Relaxed surfaces of Ru5Zr2Ga2 (Cmcm)

Miller indices refer to the conventional cell with roughly a = 4.4 Å, b = 28.4 Å, c = 4.4 Å. A slab's termination, or an adsorbate's site, needn't be the most stable one. Unless it was free, the lattice is the bulk crystal's, which may come from another functional.

A (001) slab (12 Ga, 30 Ru and 12 Zr atoms, net moment 5 μB), relaxed in r2SCAN:
54
Lattice="4.3855 0 0 -2.1928 14.1881 0 0 0 25.9809" pbc="T T F"
Zr 0 5.488 7.424
Ga 0 8.661 7.408
Zr 0 11.776 7.41
Ga 0 2.285 7.461
Ru 2.193 3.753 7.549
Ru 2.193 7.198 7.497
Ru 2.193 10.194 7.531
Ru 2.193 0.736 7.728
Ru 2.193 13.565 7.865
Ru 0 3.975 9.644
Ga 2.193 5.548 9.591
Ru 0 7.058 9.597
Ru 0 10.299 9.618
Zr 2.193 2.467 9.728
Zr 2.193 8.646 9.668
Ga 2.193 11.742 9.688
Ru 0 13.377 9.749
Ru 0 0.773 9.95
Ru 2.193 0.779 11.926
Ga 0 2.501 11.922
Ru 2.193 3.985 11.894
Zr 0 5.569 11.861
Ru 2.193 7.101 11.869
Ga 0 8.621 11.874
Ru 2.193 10.227 11.879
Zr 0 11.709 11.895
Ru 2.193 13.412 11.969
Ru 0 0.776 14.012
Zr 2.193 2.479 14.086
Ru 0 3.961 14.102
Ga 2.193 5.567 14.107
Ru 0 7.087 14.111
Zr 2.193 8.619 14.119
Ru 0 10.203 14.087
Ga 2.193 11.687 14.059
Ru 0 13.409 14.055
Ru 2.193 13.415 16.031
Ru 2.193 0.811 16.232
Ga 0 2.446 16.292
Zr 0 5.543 16.313
Ru 2.193 10.213 16.337
Zr 0 11.721 16.253
Ru 2.193 3.889 16.363
Ru 2.193 7.13 16.384
Ga 0 8.64 16.39
Ru 0 0.623 18.115
Ru 0 13.452 18.253
Ru 0 3.994 18.45
Ru 0 10.435 18.432
Ru 0 6.99 18.484
Ga 2.193 11.903 18.519
Zr 2.193 2.412 18.571
Ga 2.193 5.527 18.573
Zr 2.193 8.7 18.556

A (010) slab (4 Ga, 10 Ru and 4 Zr atoms, net moment 4.3 μB), relaxed in r2SCAN with the first 6 atoms held:
18
Lattice="4.3855 0 0 0 4.3924 0 0 0 27.5503" pbc="T T F"
Ru 2.193 1.098 12.182
Ru 0 3.294 12.178
Ga 0 1.098 13.73
Zr 2.193 3.294 13.738
Ru 2.193 1.098 15.36
Ru 0 3.294 15.354
Zr 2.193 3.294 7.48
Ga 0 1.098 7.6
Ru 2.193 1.098 8.941
Ru 0 3.294 8.942
Zr 0 1.098 10.639
Ga 2.193 3.294 10.639
Zr 0 1.098 16.835
Ga 2.193 3.294 16.838
Ru 2.193 1.098 18.587
Ru 0 3.294 18.586
Ru 0 1.098 19.902
Ru 2.193 3.294 19.868

A (191) slab (20 Ga, 50 Ru and 20 Zr atoms, net moment 2.9 μB), relaxed in r2SCAN:
90
Lattice="6.2069 0 0 1.5301 19.9083 0 0 0 23.9477" pbc="T T F"
Zr 0.762 4.207 7.344
Ga 3.861 4.201 7.318
Zr 0.764 8.449 7.29
Ru 2.401 2.025 7.516
Ru 5.336 2.026 7.52
Ga 3.852 8.629 7.514
Zr 2.294 19.644 7.461
Ga 5.399 19.708 7.473
Ru 2.45 6.431 7.57
Ru 5.26 6.427 7.581
Ga 5.404 15.078 7.615
Zr 2.304 15.275 7.585
Ru 3.999 17.399 7.626
Ru 6.799 17.407 7.625
Ru 5.477 10.671 7.939
Ru 3.843 12.787 7.894
Ru 6.962 12.81 7.89
Ru 2.257 10.705 7.981
Ga 0.769 2.018 9.584
Zr 3.86 2.005 9.649
Ru 2.292 4.267 9.588
Ru 5.433 4.251 9.577
Ga 0.752 6.399 9.582
Zr 3.875 6.476 9.741
Ru 2.097 8.67 9.723
Ga 2.296 17.512 9.708
Ru 3.809 19.714 9.651
Ru 6.99 19.719 9.655
Ru 5.595 8.664 9.78
Ru 3.816 15.293 9.783
Ru 6.987 15.29 9.779
Zr 5.403 17.516 9.805
Ga 2.305 13.116 9.931
Zr 5.383 13.161 9.945
Ru 3.907 10.725 9.97
Ru 6.92 10.838 10.022
Zr 0.736 4.254 11.728
Ga 3.877 4.25 11.736
Ru 2.308 2.099 11.848
Ru 5.432 2.09 11.837
Ru 2.251 6.538 11.931
Zr 2.303 19.77 11.903
Ga 5.397 19.766 11.896
Ru 5.448 6.546 11.989
Ru 0.819 8.702 12.017
Ru 3.829 8.694 11.959
Zr 2.297 15.377 12.045
Ru 3.831 17.572 11.974
Ru 6.976 17.575 11.974
Ru 3.845 13.149 12.111
Ru 6.968 13.141 12.1
Ga 5.409 15.381 12.052
Zr 2.333 10.985 12.22
Ga 5.399 10.989 12.212
Ru 2.357 4.401 13.925
Ga 0.765 2.124 14.016
Zr 3.893 2.078 14.002
Ru 5.37 4.515 13.977
Zr 5.404 17.632 14.143
Ru 0.973 6.569 14.225
Ru 3.681 6.575 14.168
Zr 5.401 8.763 14.207
Ga 2.304 17.635 14.239
Ru 3.82 19.858 14.169
Ru 6.991 19.854 14.165
Zr 5.417 13.234 14.299
Ru 3.817 15.429 14.293
Ru 6.998 15.433 14.296
Ga 2.318 8.841 14.366
Ru 3.844 10.989 14.371
Ru 6.985 10.973 14.36
Ga 2.3 13.221 14.364
Ru 0.813 4.534 15.967
Ru 3.799 4.569 16.008
Ru 2.314 2.429 16.058
Ru 5.433 2.453 16.054
Ga 3.873 0.161 16.332
Ru 4.008 17.741 16.323
Ru 6.807 17.749 16.322
Ga 5.424 6.61 16.434
Ru 4.017 8.812 16.367
Ru 6.826 8.809 16.377
Ru 3.94 13.213 16.427
Ru 6.876 13.214 16.431
Zr 2.296 19.873 16.362
Ga 5.408 15.44 16.474
Zr 2.306 15.504 16.486
Zr 2.308 11.032 16.604
Ga 5.415 11.039 16.63
Zr 2.305 6.79 16.658

A (110) slab (12 Ga, 30 Ru and 12 Zr atoms, net moment 3.5 μB), relaxed in r2SCAN:
54
Lattice="4.3924 0 0 0 14.3566 0 0 0 27.7802" pbc="T T F"
Ga 3.294 2.91 7.838
Ru 1.098 1.289 7.996
Ru 1.098 4.4 8.078
Zr 3.294 6.117 8.17
Ru 1.098 7.777 8.475
Ga 3.294 9.242 8.606
Ru 1.098 10.727 8.96
Zr 3.294 12.328 9.007
Ru 3.294 0.991 9.7
Ru 1.098 13.86 9.767
Zr 1.098 2.756 10.032
Ru 3.294 4.282 10.148
Ga 1.098 5.83 10.324
Ru 3.294 7.323 10.539
Zr 1.098 8.874 10.835
Ru 3.294 10.511 11.016
Ga 1.098 11.881 11.352
Ru 3.294 13.587 11.63
Ru 1.098 0.739 12.003
Ga 3.294 2.407 12.114
Ru 1.098 3.921 12.389
Zr 3.294 5.496 12.558
Ru 1.098 7.014 12.784
Ga 3.294 8.519 13.009
Ru 1.098 10.093 13.261
Zr 3.294 11.562 13.457
Ru 1.098 13.232 13.828
Ru 3.294 0.454 13.953
Zr 1.098 2.125 14.323
Ru 3.294 3.594 14.519
Ga 1.098 5.168 14.772
Ru 3.294 6.672 14.996
Zr 1.098 8.19 15.222
Ru 3.294 9.765 15.391
Ga 1.098 11.28 15.666
Ru 3.294 12.948 15.777
Ru 1.098 0.1 16.151
Ga 3.294 1.806 16.428
Ru 1.098 3.175 16.765
Zr 3.294 4.813 16.945
Ru 1.098 6.364 17.241
Ga 3.294 7.856 17.456
Ru 1.098 9.405 17.632
Zr 3.294 10.931 17.748
Ru 3.294 14.183 18.013
Ru 1.098 12.696 18.08
Zr 1.098 1.359 18.773
Ru 3.294 2.96 18.821
Ga 1.098 4.445 19.174
Ru 3.294 5.91 19.305
Zr 1.098 7.57 19.61
Ru 3.294 9.287 19.702
Ru 3.294 12.397 19.784
Ga 1.098 10.777 19.942

A (010) slab (16 Ga, 40 Ru and 16 Zr atoms, net moment 10.1 μB), relaxed in r2SCAN with the first 24 atoms held:
72
Lattice="8.7711 0 0 0 8.7847 0 0 0 27.5503" pbc="T T F"
Ru 2.193 1.098 12.182
Ru 6.578 1.098 12.182
Ru 0 3.294 12.178
Ru 4.386 3.294 12.178
Ru 2.193 5.49 12.182
Ru 6.578 5.49 12.182
Ru 0 7.687 12.178
Ru 4.386 7.687 12.178
Ga 0 1.098 13.73
Ga 4.386 1.098 13.73
Zr 2.193 3.294 13.738
Zr 6.578 3.294 13.738
Ga 0 5.49 13.73
Ga 4.386 5.49 13.73
Zr 2.193 7.687 13.738
Zr 6.578 7.687 13.738
Ru 2.193 1.098 15.36
Ru 6.578 1.098 15.36
Ru 0 3.294 15.354
Ru 4.386 3.294 15.354
Ru 2.193 5.49 15.36
Ru 6.578 5.49 15.36
Ru 0 7.687 15.354
Ru 4.386 7.687 15.354
Zr 2.193 3.295 7.482
Zr 6.579 3.294 7.482
Zr 2.192 7.687 7.482
Zr 6.578 7.686 7.482
Ga 0 1.098 7.602
Ga 4.386 1.098 7.605
Ga 0 5.49 7.605
Ga 4.386 5.49 7.602
Ru 2.193 1.098 8.944
Ru 6.578 1.098 8.944
Ru 0 3.295 8.944
Ru 4.386 3.294 8.944
Ru 2.192 5.491 8.944
Ru 6.579 5.49 8.944
Ru 0 7.686 8.944
Ru 4.385 7.687 8.944
Zr 0 1.098 10.641
Zr 4.386 1.098 10.642
Ga 2.193 3.294 10.641
Ga 6.578 3.294 10.641
Zr 0 5.49 10.642
Zr 4.386 5.49 10.641
Ga 2.193 7.686 10.641
Ga 6.578 7.687 10.641
Zr 4.386 1.098 16.816
Ga 2.228 3.329 16.799
Ga 6.614 3.259 16.799
Zr 0 5.49 16.816
Ga 2.157 7.722 16.799
Ga 6.543 7.652 16.799
Zr 0 1.098 16.92
Zr 4.386 5.49 16.92
Ru 6.411 0.757 18.676
Ru 2.36 1.439 18.676
Ru 4.724 3.128 18.676
Ru 0.338 3.461 18.676
Ru 6.745 5.149 18.676
Ru 2.026 5.832 18.676
Ru 8.433 7.52 18.676
Ru 4.047 7.853 18.676
Ru 0 1.098 19.549
Ru 4.386 5.49 19.549
Ru 6.943 2.927 19.894
Ru 2.557 3.661 19.894
Ru 6.214 7.319 19.894
Ru 1.828 8.054 19.894
Ru 4.386 1.098 20.126
Ru 0 5.49 20.126
